Relaxed structures: Pt5Al3 with Zn on 5 of 12 Al sites

The cell and atoms relaxed within their starting symmetry. The learned potential PET-MAD chose the sites of any additives.

The crystal (Al7Pt20Zn5), relaxed in r2SCAN:
{"group": "Cm", "cell": {"a": 10.843, "b": 8.018, "c": 11.964, "beta": 116.93}, "sites": [["Al", "2a", 0.0888, 0, 0.3581], ["Al", "2a", 0.2722, 0, 0.8635], ["Al", "2a", 0.4091, 0, 0.64], ["Al", "4b", 0.0004, 0.2502, 0.499], ["Al", "4b", 0.0054, 0.2478, 0.0021], ["Pt", "2a", 0.0453, 0, 0.8887], ["Pt", "2a", 0.0455, 0.5, 0.8935], ["Pt", "2a", 0.1515, 0.5, 0.6063], ["Pt", "2a", 0.1523, 0, 0.6079], ["Pt", "2a", 0.347, 0, 0.3935], ["Pt", "2a", 0.3485, 0.5, 0.3945], ["Pt", "2a", 0.4549, 0.5, 0.108], ["Pt", "2a", 0.4565, 0, 0.1061], ["Pt", "4b", 0.0797, 0.2532, 0.734], ["Pt", "4b", 0.1525, 0.2483, 0.2391], ["Pt", "4b", 0.2512, 0.2461, 0.5017], ["Pt", "4b", 0.2522, 0.248, 0.997], ["Pt", "4b", 0.3454, 0.2443, 0.7659], ["Pt", "4b", 0.415, 0.2529, 0.2632], ["Zn", "2a", 0.0882, 0.5, 0.3602], ["Zn", "2a", 0.2277, 0.5, 0.1393], ["Zn", "2a", 0.228, 0, 0.1375], ["Zn", "2a", 0.2722, 0.5, 0.8605], ["Zn", "2a", 0.4089, 0.5, 0.6385]]}
